Relaxed point defects in CuLi3Ga2Al2Ge8N16 (P1)

Each is one defect in a periodic cell, named by the atoms that it adds and removes. Nearby atoms may have rearranged, and its site needn't be the most stable one. Unless it was free, the lattice is the bulk crystal's, which may come from another functional.

One interstitial N atom (Al4Cu2Ga4Ge16Li6N33, charge +2, atomic moments summing to 0.7 μB), loosely relaxed in r2SCAN:
65
Lattice="6.3116 -7.4396 0.0003 -6.3236 0.4203 -7.4243 6.3237 0.4209 -7.4244" pbc="T T T"
Al 1.594 -0.487 -13.676
N 1.699 -2.203 -12.894
Ge 6.322 -5.561 -12.394
N 4.83 -6.658 -12.334
N 7.799 -6.691 -12.282
Ge 3.2 -2.484 -11.814
N 6.29 -4.37 -10.964
N 3.211 -4.139 -10.989
Ga -1.635 -0.051 -10.628
Ge 1.658 -0.089 -10.65
N 3.158 -1.14 -10.532
N 0.049 -0.987 -10.158
Ga 7.927 -4.418 -9.971
Ga 1.624 -4.482 -9.922
Ge 4.741 -4.42 -9.947
N 8.086 -6.23 -9.304
N 1.678 -6.265 -9.181
N 4.604 -6.141 -9.215
Ge 0.018 -2.167 -8.688
Ge 6.327 -2.068 -8.691
Li 3.164 -2.039 -8.714
N -1.489 -3.205 -8.551
N 4.856 -3.186 -8.554
Cu 6.341 -6.885 -8.546
N 1.534 -3.186 -8.507
N 7.834 -3.147 -8.513
Ge 3.153 -6.396 -8.065
Ge 9.481 -6.382 -8.059
Cu -0.006 -6.386 -7.996
N -0.02 -1.024 -7.217
N 6.32 -0.885 -7.246
N -3.141 -0.607 -7.231
N 3.155 -0.586 -7.218
N 6.895 -6.059 -7.059
Al 4.68 -3.942 -6.876
N 3.16 -5.003 -6.823
N 9.507 -4.973 -6.824
Al -1.544 -3.988 -6.844
Ge 1.603 -3.971 -6.815
Ge 8.051 -3.845 -6.834
N 0.032 -4.975 -6.538
N 6.374 -4.924 -6.487
Ge 4.736 -0.926 -6.253
Ge -1.6 -0.962 -6.223
Al 1.586 -0.909 -6.208
N -1.675 -2.673 -5.514
N 1.709 -2.657 -5.503
N 4.673 -2.657 -5.526
Li 3.163 -5.982 -5.035
Li 9.472 -5.989 -5.034
N 4.825 -7.094 -4.878
N 7.803 -7.135 -4.755
Ge 6.326 -6.039 -4.814
Li 0.017 -2.94 -4.421
Ge 3.185 -2.89 -4.414
Li 6.325 -2.9 -4.393
N 3.216 -4.546 -3.578
N 6.29 -4.761 -3.497
N 3.14 -1.561 -3.108
Ga -1.557 -0.515 -3.124
Ge 1.588 -0.547 -3.101
N 0.044 -1.581 -2.872
Ge 4.713 -4.865 -2.5
N 4.634 -6.579 -1.757
Li 3.199 -2.46 -1.312

One interstitial N atom (Al4Cu2Ga4Ge16Li6N33, charge -2, atomic moments summing to 0.8 μB), loosely relaxed in r2SCAN:
65
Lattice="6.3116 -7.4396 0.0003 -6.3236 0.4203 -7.4243 6.3237 0.4209 -7.4244" pbc="T T T"
Al 1.602 -0.604 -13.67
N 1.708 -2.343 -12.97
Ge 6.33 -5.562 -12.418
N 7.79 -6.725 -12.321
N 4.825 -6.639 -12.292
Ge 3.182 -2.517 -11.884
N 6.28 -4.361 -10.983
N 3.205 -4.16 -11
N 3.149 -1.136 -10.619
Ga -1.567 -0.09 -10.566
Ge 1.605 -0.102 -10.646
N 0.061 -1.147 -10.368
Ga 1.58 -4.504 -9.95
Ga 7.93 -4.457 -9.971
Ge 4.727 -4.435 -9.951
N 8.016 -6.253 -9.342
N 4.639 -6.151 -9.165
N 1.672 -6.256 -9.115
Ge 0.034 -2.072 -8.761
Li 3.158 -2.008 -8.791
N -1.424 -3.188 -8.631
N 4.763 -3.162 -8.587
Ge 6.314 -2.148 -8.639
N 7.796 -3.257 -8.471
N 1.528 -3.161 -8.542
Ge 3.147 -6.384 -8.022
Ge 9.381 -6.361 -8.001
Cu 6.248 -6.241 -7.983
N -0.031 -0.972 -7.281
N 3.245 -0.648 -7.291
N 6.338 -0.93 -7.218
N -3.144 -0.618 -7.219
N 9.689 -4.88 -6.899
Al -1.468 -3.919 -6.909
N 7.695 -6.238 -6.758
N 3.09 -4.969 -6.808
Ge 7.877 -4.227 -6.816
Ge 1.571 -3.907 -6.831
Al 4.548 -3.83 -6.849
N 0.049 -4.957 -6.543
N 6.02 -4.697 -6.426
Al 1.601 -0.72 -6.259
Ge -1.561 -0.956 -6.244
Ge 4.738 -0.88 -6.246
N -1.637 -2.664 -5.522
N 1.666 -2.574 -5.528
N 4.565 -2.552 -5.487
Ge 6.438 -6.018 -5.11
Li 9.435 -5.997 -5.094
Li 3.197 -5.993 -5.045
N 4.898 -7.111 -4.91
N 1.515 0.205 -4.596
Li 6.296 -3.04 -4.534
Li 0.017 -2.902 -4.411
Ge 3.119 -2.827 -4.384
N 6.319 -4.85 -3.576
N 3.207 -4.522 -3.602
Ga -1.543 -0.502 -3.155
N 3.156 -1.58 -2.991
Ge 1.575 -0.578 -2.99
N 0.034 -1.629 -2.802
Ge 4.759 -4.899 -2.56
N 4.584 -6.594 -1.788
Li 3.174 -2.569 -1.24
Cu 6.238 -6.824 -0.562

One interstitial Ga atom (Al4Cu2Ga5Ge16Li6N32, charge +3), relaxed in r2SCAN:
65
Lattice="6.3116 -7.4396 0.0003 -6.3236 0.4203 -7.4243 6.3237 0.4209 -7.4244" pbc="T T T"
Al 1.611 -0.471 -13.679
N 1.676 -2.234 -12.885
Ge 6.337 -5.536 -12.387
N 4.849 -6.643 -12.288
N 1.425 0.693 -12.23
Ge 3.247 -2.416 -11.803
N 6.334 -4.33 -10.973
N 3.235 -4.078 -10.994
N 3.188 -1.05 -10.547
Ga -1.544 0.003 -10.54
Ge 1.642 -0.037 -10.544
N 0.087 -1.167 -10.32
Ge 4.783 -4.39 -9.968
Ga 1.665 -4.408 -9.899
Ga 7.94 -4.424 -9.931
N 1.72 -6.184 -9.187
N 8.043 -6.212 -9.19
N 4.692 -6.09 -9.17
Li -3.103 -1.995 -8.679
Li 3.213 -1.99 -8.745
Ge 6.385 -2.011 -8.726
N 4.887 -3.097 -8.626
Ge 0.058 -2.048 -8.632
N -1.435 -3.129 -8.516
N 1.56 -3.119 -8.475
N 7.876 -3.108 -8.509
Ge 9.535 -6.368 -8.073
Ge 3.208 -6.341 -8.064
Cu 6.372 -6.345 -7.961
Cu 0.069 -6.362 -7.942
N 6.352 -0.883 -7.235
N 0.047 -0.838 -7.221
N 3.226 -0.586 -7.237
N -3.118 -0.535 -7.185
Al 4.806 -3.904 -7.008
Ge 7.97 -3.962 -6.874
N 9.523 -4.964 -6.829
N 3.248 -4.948 -6.774
Al -1.531 -3.953 -6.829
Ge 1.648 -3.946 -6.801
N 0.067 -4.93 -6.513
N 6.364 -4.891 -6.494
Ge 4.779 -0.856 -6.25
Ge -1.54 -0.872 -6.229
Al 1.66 -0.909 -6.239
N 4.74 -2.66 -5.47
N -1.664 -2.597 -5.532
N 1.761 -2.621 -5.496
Li 2.988 -6.207 -5.104
Ge 6.488 -6.022 -5.008
Li 9.537 -5.941 -5.027
Li 4.441 -4.933 -4.993
N 4.89 -6.979 -4.881
N 7.913 -7.115 -4.807
Li 0.046 -2.893 -4.431
Ga 6.383 -2.881 -4.404
Ge 3.163 -2.812 -4.338
N 6.313 -4.683 -3.585
N 3.261 -4.516 -3.556
N 3.191 -1.493 -3.055
Ge 1.641 -0.467 -3.105
Ga -1.502 -0.44 -3.14
N 0.105 -1.506 -2.899
Ge 4.764 -4.82 -2.419
N 4.705 -6.537 -1.751

One interstitial Ga atom (Al4Cu2Ga5Ge16Li6N32, charge +1), loosely relaxed in r2SCAN:
65
Lattice="6.3116 -7.4396 0.0003 -6.3236 0.4203 -7.4243 6.3237 0.4209 -7.4244" pbc="T T T"
Al 1.598 -0.553 -13.649
N 1.625 -2.25 -12.903
Ge 6.329 -5.589 -12.376
N 4.835 -6.685 -12.343
N 7.819 -6.706 -12.274
Ge 3.168 -2.535 -11.924
N 3.206 -4.153 -11.009
N 6.265 -4.427 -10.95
N 3.172 -1.203 -10.606
Ga -1.516 -0.078 -10.599
Ge 1.673 -0.098 -10.615
N 0.116 -1.116 -10.364
Ga 1.616 -4.402 -9.99
Ge 4.722 -4.453 -9.943
Ga 7.883 -4.457 -9.941
N 1.608 -6.272 -9.281
N 8.068 -6.25 -9.256
N 4.595 -6.171 -9.215
Ge 6.368 -2.15 -8.752
Li 3.195 -2.032 -8.767
Ge 0.07 -1.959 -8.729
N 1.489 -3.152 -8.552
N 4.844 -3.191 -8.575
N -1.516 -2.847 -8.557
N 7.849 -3.218 -8.468
Ge 3.131 -6.404 -8.1
Cu 6.358 -6.341 -8.048
Ge 9.389 -6.3 -7.957
Cu 0.347 -6.503 -7.491
N 6.327 -0.946 -7.288
N 0.035 -0.823 -7.278
N -3.215 -0.616 -7.295
N 3.184 -0.577 -7.269
Al -1.645 -4.086 -7.034
N 3.133 -4.994 -6.877
Al 4.713 -3.991 -6.892
Ge 1.602 -3.934 -6.872
Ge 7.832 -3.989 -6.775
N 9.332 -4.997 -6.618
N 6.258 -4.98 -6.519
N 0.05 -4.897 -6.464
Ge -1.605 -1.005 -6.399
Al 1.595 -0.89 -6.276
Ge 4.733 -0.942 -6.274
N -1.705 -2.712 -5.64
N 4.646 -2.664 -5.567
N 1.703 -2.613 -5.589
Li 3.157 -6.009 -5.065
Ge 6.235 -6.058 -5.016
Li 9.456 -6.03 -4.967
N -1.536 0.256 -5.046
N 7.754 -7.13 -4.835
Li 0.019 -3.122 -4.601
Ge 3.149 -2.85 -4.487
Li 6.3 -2.931 -4.43
N 3.138 -4.496 -3.626
N 6.178 -4.958 -3.432
Ga -1.443 -0.833 -3.441
N 3.195 -1.538 -3.172
Ge 1.61 -0.625 -3.239
N 0.235 -1.901 -3.036
Ge 4.568 -4.495 -2.474
Ga 5.831 -6.695 -2.165
Li 3.08 -2.382 -1.325
N 4.566 -5.811 -1.132

One interstitial Al atom (Al5Cu2Ga4Ge16Li6N32, charge +3), relaxed in r2SCAN:
65
Lattice="6.3116 -7.4396 0.0003 -6.3236 0.4203 -7.4243 6.3237 0.4209 -7.4244" pbc="T T T"
Al 1.565 -0.502 -13.727
N 1.7 -2.237 -13.029
Ge 6.288 -5.609 -12.492
N 4.786 -6.666 -12.365
N 7.757 -6.709 -12.297
Ge 3.117 -2.478 -11.885
N 6.233 -4.264 -11.094
N 3.149 -4.137 -11.073
N 3.115 -1.131 -10.612
Ga -1.572 -0.085 -10.634
Ge 1.54 -0.143 -10.643
N 0.006 -1.181 -10.382
Ga 7.833 -4.607 -9.962
Ga 1.529 -4.43 -10.007
Ge 4.648 -4.44 -10.007
N 7.945 -6.327 -9.258
N 1.635 -6.234 -9.271
N 4.612 -6.148 -9.279
Ge -0.027 -2.074 -8.76
Li 3.124 -2.044 -8.79
Ge 6.23 -2.092 -8.699
N -1.5 -3.19 -8.607
N 4.769 -3.19 -8.634
N 7.76 -3.184 -8.577
N 1.476 -3.146 -8.566
Li -3.066 -2.024 -8.642
Ge 3.132 -6.391 -8.152
Ge 9.446 -6.414 -8.147
Cu 6.267 -6.393 -8.039
N -0.041 -0.901 -7.301
N 6.285 -0.875 -7.314
N -3.175 -0.595 -7.285
N 3.138 -0.618 -7.295
Al -1.62 -4.023 -6.956
Al 4.708 -4.013 -6.953
N 3.116 -5.004 -6.89
N 9.442 -5.002 -6.918
Ge 1.555 -4.011 -6.943
Ge 7.882 -3.993 -6.892
N -0.024 -4.957 -6.579
N 6.3 -4.963 -6.607
Ge -1.609 -0.882 -6.314
Al 1.554 -0.901 -6.33
Ge 4.701 -0.906 -6.316
N 4.616 -2.654 -5.656
N -1.63 -2.67 -5.539
N 1.566 -2.692 -5.518
Li 3.107 -5.983 -5.073
Li 9.441 -5.983 -5.119
Ge 6.273 -5.962 -5.042
N 4.8 -7.085 -4.936
N 7.744 -7.104 -4.921
Al -0.061 -2.962 -4.541
Ge 3.213 -2.887 -4.544
Li 6.304 -2.947 -4.511
N 6.229 -4.778 -3.609
N 3.109 -4.48 -3.58
Ge 1.594 -0.406 -3.253
N 3.103 -1.529 -3.207
Ga -1.621 -0.477 -3.215
N 0.07 -1.692 -3.034
Li 1.811 -2.786 -2.736
Ge 4.689 -4.849 -2.574
N 4.596 -6.58 -1.844
Cu 6.279 -6.804 -0.642

One interstitial Ge atom (Al4Cu2Ga4Ge17Li6N32, charge +4), loosely relaxed in r2SCAN:
65
Lattice="6.3116 -7.4396 0.0003 -6.3236 0.4203 -7.4243 6.3237 0.4209 -7.4244" pbc="T T T"
Al 1.662 -0.509 -13.596
N 1.751 -2.248 -12.811
Ge 6.377 -5.554 -12.373
N 4.86 -6.641 -12.288
N 7.854 -6.693 -12.198
Ge 3.338 -2.501 -11.867
N 6.329 -4.357 -10.934
N 3.229 -4.082 -10.902
Li 1.247 -2.583 -10.813
Ga -1.547 -0.063 -10.55
Ge 1.577 0.019 -10.512
N 3.161 -1.17 -10.39
N 0.094 -1.134 -10.284
Ga 1.64 -4.63 -9.864
Ge 4.788 -4.482 -9.941
Ga 7.963 -4.405 -9.91
N 4.676 -6.151 -9.154
N 1.709 -6.329 -9.128
N 8.024 -6.191 -9.148
Ge 3.22 -2.027 -8.683
Ge -0.016 -1.975 -8.622
Ge 6.422 -2.007 -8.647
N -1.384 -3.173 -8.508
N 1.63 -3.068 -8.506
N 4.79 -3.088 -8.547
N 7.829 -3.157 -8.44
Ge 9.529 -6.307 -8.083
Ge 3.206 -6.427 -8.027
Cu 0.009 -6.384 -7.933
Cu 6.344 -6.311 -7.932
N 3.219 -0.655 -7.323
N 6.384 -0.886 -7.173
N 0.046 -0.821 -7.195
N -3.093 -0.618 -7.172
N 3.189 -4.988 -6.831
N 9.533 -4.989 -6.779
Al -1.505 -3.989 -6.835
Al 4.765 -4.011 -6.815
Ge 7.963 -3.966 -6.772
Ge 1.642 -3.986 -6.739
N 0.078 -4.962 -6.514
N 6.37 -4.915 -6.464
Ge -1.53 -0.889 -6.194
Al 1.594 -0.911 -6.162
Ge 4.823 -0.905 -6.186
N 4.581 -2.629 -5.583
N -1.563 -2.635 -5.511
N 1.716 -2.64 -5.478
Li 3.206 -5.966 -4.987
Li 9.516 -5.954 -4.966
Ge 6.378 -5.969 -4.926
N 4.874 -7.064 -4.824
N 7.854 -7.101 -4.778
Li 6.158 -2.991 -4.668
Li 0.064 -2.932 -4.375
Ge 3.193 -2.869 -4.371
N 6.382 -4.719 -3.499
N 3.262 -4.517 -3.526
N 3.184 -1.541 -3.074
Ge 1.633 -0.538 -3.117
Ga -1.464 -0.438 -3.104
N 0.08 -1.57 -2.848
Ge 4.797 -4.812 -2.49
N 4.693 -6.533 -1.744
Li 3.213 -2.479 -1.257

One interstitial Ge atom (Al4Cu2Ga4Ge17Li6N32, charge +2), loosely relaxed in r2SCAN:
65
Lattice="6.3116 -7.4396 0.0003 -6.3236 0.4203 -7.4243 6.3237 0.4209 -7.4244" pbc="T T T"
Al 1.615 -0.492 -13.652
N 1.69 -2.224 -12.95
Ge 6.354 -5.561 -12.357
N 4.843 -6.633 -12.29
N 7.811 -6.695 -12.243
Ge 3.173 -2.443 -11.873
N 3.278 -4.102 -11.06
N 6.3 -4.315 -10.983
N 3.091 -1.151 -10.55
Ge 1.556 -0.094 -10.57
Ga -1.545 -0.053 -10.546
N 0.036 -1.163 -10.32
Ga 1.689 -4.328 -10.082
Ga 7.921 -4.453 -9.963
Ge 4.769 -4.417 -9.949
N 1.828 -6.155 -9.234
N 7.842 -6.234 -9.216
N 4.686 -6.119 -9.2
Ge 0.006 -2.06 -8.705
Ge 6.366 -2.143 -8.718
Li 3.189 -2.029 -8.733
N -1.501 -3.15 -8.551
N 4.848 -3.175 -8.558
N 1.501 -3.182 -8.497
N 7.87 -3.165 -8.522
Cu 5.366 0.142 -8.38
Ge 0.205 -5.467 -8.331
Ge 9.295 -6.363 -8.086
Ge 3.264 -6.346 -8.052
Cu 6.287 -6.389 -7.92
N 0.012 -0.895 -7.253
N -3.16 -0.565 -7.255
N 6.321 -0.952 -7.203
N 3.144 -0.581 -7.225
N 3.204 -4.957 -6.801
N 9.485 -4.981 -6.845
Al 4.782 -3.951 -6.844
Ge 7.925 -3.952 -6.837
Al -1.606 -3.921 -6.835
Ge 1.727 -3.847 -6.75
N 6.357 -4.935 -6.533
N 0.114 -4.869 -6.447
Ge -1.58 -0.902 -6.301
Al 1.572 -0.877 -6.214
Ge 4.705 -0.923 -6.168
N -1.671 -2.602 -5.532
N 1.707 -2.572 -5.451
N 4.635 -2.638 -5.507
Li 9.497 -5.979 -5.054
N 4.83 -7.055 -4.965
Li 3.162 -5.957 -5.018
Ge 6.323 -5.962 -4.988
N 7.798 -7.078 -4.805
Li 0.007 -2.904 -4.43
Li 6.324 -2.914 -4.441
Ge 3.186 -2.828 -4.362
N 6.288 -4.769 -3.556
N 3.191 -4.494 -3.586
Ga -1.658 -0.532 -3.33
N 3.145 -1.484 -3.083
Ge 1.599 -0.477 -3.149
N 0.038 -1.489 -2.84
Ge 4.7 -4.816 -2.544
N 4.249 -6.588 -2.027
Li 3.162 -2.429 -1.304

One interstitial Ge atom (Al4Cu2Ga4Ge17Li6N32, charge +3, atomic moments summing to 0.8 μB), loosely relaxed in r2SCAN:
65
Lattice="6.3116 -7.4396 0.0003 -6.3236 0.4203 -7.4243 6.3237 0.4209 -7.4244" pbc="T T T"
Al 1.65 -0.509 -13.602
N 1.737 -2.252 -12.83
Ge 6.372 -5.546 -12.38
N 4.872 -6.641 -12.26
N 7.843 -6.676 -12.222
Ge 3.333 -2.492 -11.891
N 6.339 -4.358 -10.943
N 3.238 -4.075 -10.905
Li 1.267 -2.577 -10.81
N 3.148 -1.12 -10.536
Ga -1.542 -0.078 -10.541
Ge 1.589 0.024 -10.54
N 0.103 -1.134 -10.281
Ga 1.645 -4.624 -9.858
Ge 4.804 -4.496 -9.938
Ga 7.968 -4.408 -9.911
N 4.673 -6.172 -9.157
N 8.032 -6.195 -9.156
N 1.711 -6.329 -9.122
Ge 3.264 -1.999 -8.68
Ge 0 -1.989 -8.62
Ge 6.409 -2.038 -8.644
N -1.405 -3.157 -8.519
N 4.887 -3.201 -8.534
N 1.587 -3.114 -8.503
N 7.861 -3.146 -8.451
Ge 9.523 -6.3 -8.053
Ge 3.208 -6.424 -8.023
Cu 0.01 -6.398 -7.935
Cu 6.349 -6.321 -7.942
N 6.369 -0.898 -7.174
N 0.05 -0.825 -7.191
N -3.096 -0.617 -7.169
N 3.191 -0.535 -7.168
N 3.184 -4.992 -6.821
N 9.533 -4.956 -6.776
Al -1.507 -3.977 -6.848
Ge 1.632 -3.982 -6.757
Al 4.773 -4.025 -6.813
Ge 7.958 -3.96 -6.784
N 0.066 -4.961 -6.523
N 6.379 -4.929 -6.459
Ge -1.527 -0.886 -6.194
Ge 4.805 -0.891 -6.175
Al 1.593 -0.896 -6.136
N 4.584 -2.631 -5.584
N -1.556 -2.636 -5.528
N 1.708 -2.644 -5.478
Li 3.201 -5.968 -4.992
Li 9.517 -5.969 -4.977
Ge 6.377 -5.966 -4.914
N 4.876 -7.057 -4.827
N 7.839 -7.099 -4.742
Li 6.165 -3.001 -4.674
Li 0.058 -2.934 -4.372
Ge 3.189 -2.874 -4.381
N 6.378 -4.716 -3.495
N 3.263 -4.523 -3.536
N 3.178 -1.549 -3.08
Ge 1.622 -0.547 -3.098
Ga -1.489 -0.445 -3.105
N 0.068 -1.573 -2.837
Ge 4.792 -4.812 -2.487
N 4.681 -6.532 -1.74
Li 3.219 -2.465 -1.257

One interstitial Ge atom (Al4Cu2Ga4Ge17Li6N32, charge +1, atomic moments summing to 0.7 μB), loosely relaxed in r2SCAN:
65
Lattice="6.3116 -7.4396 0.0003 -6.3236 0.4203 -7.4243 6.3237 0.4209 -7.4244" pbc="T T T"
Al 1.601 -0.505 -13.659
N 1.702 -2.234 -12.951
Ge 6.354 -5.54 -12.379
N 7.806 -6.687 -12.26
N 4.849 -6.629 -12.304
Ge 3.172 -2.457 -11.869
N 6.304 -4.327 -10.972
N 3.253 -4.11 -11.049
N 3.088 -1.147 -10.57
Ga -1.544 -0.051 -10.557
Ge 1.56 -0.086 -10.58
N 0.039 -1.148 -10.33
Ga 7.949 -4.47 -9.967
Ge 4.754 -4.434 -9.961
Ga 1.648 -4.314 -10.026
N 1.832 -6.132 -9.261
N 7.845 -6.245 -9.208
N 4.679 -6.13 -9.201
Ge 6.361 -2.176 -8.729
Ge 0.014 -2.031 -8.702
Li 3.209 -1.994 -8.739
N 4.837 -3.197 -8.575
N 7.878 -3.178 -8.537
N -1.518 -3.071 -8.545
N 1.548 -3.084 -8.502
Cu 5.344 0.033 -8.378
Ge 0.151 -5.605 -8.257
Ge 9.319 -6.371 -8.091
Ge 3.242 -6.337 -8.061
Cu 6.281 -6.38 -7.931
N -3.173 -0.555 -7.255
N 6.308 -1.116 -7.163
N 0.009 -0.877 -7.24
N 3.133 -0.577 -7.203
N 9.5 -4.97 -6.862
Al -1.596 -3.886 -6.854
N 3.189 -4.946 -6.809
Al 4.776 -3.945 -6.848
Ge 7.929 -3.95 -6.847
Ge 1.713 -3.817 -6.784
N 6.355 -4.93 -6.547
N 0.104 -4.796 -6.431
Ge -1.59 -0.89 -6.3
Al 1.568 -0.879 -6.201
Ge 4.701 -0.939 -6.167
N -1.674 -2.588 -5.525
N 4.619 -2.65 -5.494
N 1.715 -2.573 -5.441
Li 9.493 -5.973 -5.06
N 4.835 -7.046 -4.964
Li 3.169 -5.942 -5.008
Ge 6.325 -5.942 -4.988
N 7.792 -7.069 -4.81
Li 6.325 -2.904 -4.451
Li 0.011 -2.914 -4.435
Ge 3.186 -2.853 -4.342
N 6.302 -4.728 -3.587
N 3.238 -4.506 -3.544
Ga -1.646 -0.543 -3.331
Ge 1.603 -0.463 -3.152
N 3.146 -1.476 -3.092
N 0.055 -1.501 -2.849
Ge 4.783 -4.832 -2.475
N 4.232 -6.613 -2.052
Li 3.152 -2.409 -1.312

N in place of one Li atom (Al4Cu2Ga4Ge16Li5N33, charge +2), loosely relaxed in r2SCAN:
64
Lattice="6.3116 -7.4396 0.0003 -6.3236 0.4203 -7.4243 6.3237 0.4209 -7.4244" pbc="T T T"
Al 1.566 -0.3 -13.75
N 1.437 -2.279 -12.783
Ge 6.296 -5.547 -12.394
N 4.82 -6.659 -12.313
N 7.784 -6.681 -12.244
N 0.46 -2.461 -12.11
Ge 3.322 -2.473 -11.679
N 6.282 -4.349 -10.971
N 3.206 -4.142 -10.97
Ga -1.578 -0.075 -10.588
Ge 1.589 -0.043 -10.566
N 3.136 -1.081 -10.514
N 0.064 -1.034 -10.214
Ga 7.941 -4.411 -10.009
Ga 1.586 -4.469 -9.902
Ge 4.762 -4.455 -9.912
N 1.673 -6.268 -9.2
N 4.643 -6.162 -9.195
N 8.028 -6.186 -9.221
Ge 0.013 -2.077 -8.681
Li 3.164 -2.053 -8.694
Ge 6.307 -2.057 -8.709
N -1.48 -3.173 -8.564
N 4.849 -3.186 -8.557
N 1.506 -3.157 -8.5
N 7.827 -3.132 -8.518
Cu 6.386 -6.456 -8.092
Ge 3.158 -6.385 -8.1
Ge 9.503 -6.421 -8.098
Cu -0.031 -6.356 -8.015
N -0.014 -0.907 -7.214
N 6.307 -0.887 -7.249
N -3.158 -0.61 -7.243
N 3.161 -0.604 -7.241
Ge 7.834 -4.196 -7.043
Al -1.602 -3.997 -6.892
Al 4.707 -3.99 -6.869
N 3.139 -5.011 -6.84
N 9.456 -5.009 -6.833
Ge 1.587 -3.976 -6.828
N -0.007 -4.956 -6.531
N 6.27 -5.019 -6.536
Al 1.591 -0.953 -6.231
Ge -1.6 -0.914 -6.245
Ge 4.724 -0.912 -6.246
N -1.788 -2.661 -5.574
N 4.587 -2.637 -5.606
N 1.685 -2.676 -5.5
Li 3.159 -5.966 -5.037
Ge 6.319 -6.026 -4.962
Li 9.461 -6.005 -5.028
N 4.806 -7.093 -4.891
N 7.793 -7.142 -4.834
Li -0.003 -2.932 -4.446
Ge 3.185 -2.869 -4.416
N 3.23 -4.528 -3.59
N 6.309 -4.916 -3.495
Ge 1.582 -0.517 -3.155
N 3.137 -1.536 -3.116
Ga -1.544 -0.456 -3.147
N 0.033 -1.565 -2.892
Ge 4.743 -4.833 -2.528
N 4.636 -6.554 -1.775
Li 3.184 -2.463 -1.317

N in place of one Li atom (Al4Cu2Ga4Ge16Li5N33, charge -2), loosely relaxed in r2SCAN:
64
Lattice="6.3116 -7.4396 0.0003 -6.3236 0.4203 -7.4243 6.3237 0.4209 -7.4244" pbc="T T T"
Al 1.574 -0.713 -14.015
N 1.69 -2.316 -12.956
Ge 6.351 -5.61 -12.417
N 1.456 0.637 -12.34
N 4.814 -6.638 -12.229
Ge 3.169 -2.459 -11.853
N 6.329 -4.375 -10.983
N 3.225 -4.102 -10.968
Ge 1.556 -0.117 -10.642
N 3.117 -1.127 -10.549
Ga -1.574 -0.09 -10.524
N 0.031 -1.168 -10.301
Ga 7.972 -4.492 -9.966
Ge 4.784 -4.426 -9.952
Ga 1.593 -4.457 -9.927
N 1.705 -6.254 -9.21
N 8.019 -6.295 -9.25
N 4.666 -6.128 -9.188
Ge 0.01 -2.078 -8.684
Li 3.169 -2.059 -8.729
Ge 6.142 -1.815 -8.7
N 4.893 -3.183 -8.559
N -1.403 -3.223 -8.53
N 1.535 -3.139 -8.511
N 8.264 -3.466 -8.433
Ge 3.188 -6.372 -8.076
Ge 9.48 -6.428 -8.077
Cu 6.379 -6.385 -8.003
Cu 0.009 -6.245 -8.047
N 0.011 -0.896 -7.229
N 6.115 -0.651 -7.223
N 3.122 -0.636 -7.224
N -3.081 -0.45 -7.12
N 3.178 -4.936 -6.868
Al -1.586 -4.006 -6.865
Al 4.788 -3.969 -6.863
Ge 8.002 -4.139 -6.77
Ge 1.603 -3.954 -6.837
N 9.574 -5.163 -6.698
N 6.337 -5.008 -6.505
N 0.034 -4.938 -6.506
Ge -1.575 -0.923 -6.246
Al 1.573 -0.925 -6.2
Ge 4.663 -0.875 -6.167
N -1.686 -2.66 -5.546
N 1.69 -2.661 -5.502
N 4.66 -2.643 -5.546
Li 3.123 -6.071 -5.158
N 4.818 -7.059 -4.904
Ge 6.317 -6 -4.932
Li 9.476 -6.031 -4.924
N 7.776 -7.136 -4.781
Li -0.01 -2.946 -4.435
Ge 3.188 -2.895 -4.424
Li 6.332 -2.937 -4.44
N 3.234 -4.58 -3.657
N 6.288 -4.779 -3.526
N 3.149 -1.497 -3.247
Ga -1.645 -0.419 -3.197
Ge 1.565 -0.582 -3.092
N -0.086 -1.493 -2.974
Ge 4.712 -4.808 -2.508
N 4.602 -6.541 -1.792
N 1.532 -2.518 -0.891

N in place of one Li atom (Al4Cu2Ga4Ge16Li5N33, charge -4), loosely relaxed in r2SCAN:
64
Lattice="6.3116 -7.4396 0.0003 -6.3236 0.4203 -7.4243 6.3237 0.4209 -7.4244" pbc="T T T"
Al 1.592 -0.452 -13.678
N 1.682 -2.152 -12.96
Ge 6.284 -5.566 -12.379
N 7.698 -6.723 -12.258
N 4.753 -6.638 -12.325
Ge 3.113 -2.485 -11.851
N 3.218 -4.131 -10.976
N 6.26 -4.37 -10.939
Ge 1.563 -0.073 -10.596
Ga -1.622 -0.042 -10.583
N 3.029 -1.22 -10.474
N -0.007 -1.049 -10.305
Ga 1.607 -4.4 -9.889
Ge 4.72 -4.403 -9.898
Ga 7.888 -4.429 -9.878
N 1.623 -6.243 -9.256
N 8 -6.249 -9.227
N 4.579 -6.136 -9.224
Ge -0.08 -2.185 -8.818
Li 3.112 -2.05 -8.68
N -1.529 -3.277 -8.635
Ge 6.344 -2.124 -8.613
N 4.78 -3.121 -8.54
N 7.842 -3.164 -8.427
N 1.496 -3.127 -8.446
Ge 3.105 -6.389 -8.114
Ge 9.504 -6.392 -8.135
Cu -0.025 -6.387 -8.002
Cu 6.299 -6.514 -7.936
N -0.065 -0.987 -7.307
N -3.2 -0.615 -7.324
N 3.126 -0.603 -7.253
N 6.28 -0.885 -7.208
N 3.079 -4.975 -6.946
N 9.537 -5.029 -6.906
Al -1.598 -3.988 -6.948
N 6.215 -4.913 -6.848
Ge 1.548 -3.993 -6.813
Al 4.655 -4.024 -6.836
Ge 7.885 -4.074 -6.713
N -0.029 -4.981 -6.524
Ge -1.638 -0.95 -6.28
Al 1.507 -0.964 -6.271
Ge 4.677 -0.921 -6.242
N -1.733 -2.696 -5.559
N 1.642 -2.681 -5.504
N 4.578 -2.65 -5.53
Li 9.366 -5.968 -5.065
Ge 6.813 -5.503 -5.018
N -1.674 0.071 -4.778
N 1.443 0.157 -4.831
N 5.047 -6.023 -4.629
Li -0.041 -2.95 -4.428
Ge 3.114 -2.891 -4.386
Li 6.31 -2.743 -4.441
N 3.076 -4.457 -3.494
N 6.395 -4.334 -3.395
Ge 1.529 -0.55 -3.171
N 3.12 -1.532 -3.094
Ga -1.6 -0.689 -3.088
Ge 4.755 -5.071 -2.907
N 0.052 -1.672 -2.82
N 4.651 -6.668 -1.836
Li 3.171 -2.573 -1.369
